Relaxed point defects in WOsIr2 (Pmmn)

Each is one defect in a periodic cell, named by the atoms that it adds and removes. Nearby atoms may have rearranged, and its site needn't be the most stable one. Unless it was free, the lattice is the bulk crystal's, which may come from another functional.

One interstitial H atom (HIr8Os4W4), relaxed in r2SCAN with the lattice free:
17
Lattice="4.3875 -0.0001 4.8205 8.784 0.0101 -0.0081 -21.9537 5.472 0.0144" pbc="T T T"
H -2.255 2.741 0.028
W -3.388 1.321 0.845
W 1.041 1.366 0.814
Os -7.745 4.11 0.844
Os -12.151 4.123 0.861
Ir -5.546 2.749 1.625
Ir -18.728 5.461 1.643
Ir -14.331 5.459 1.642
Ir -1.145 2.754 1.653
Ir 5.425 0.012 3.243
Ir 9.822 0.01 3.242
Ir -7.761 2.717 3.232
Ir -3.361 2.723 3.26
Os 3.245 1.348 4.024
Os -1.162 1.361 4.041
W -5.518 4.151 4.04
W -9.947 4.106 4.071
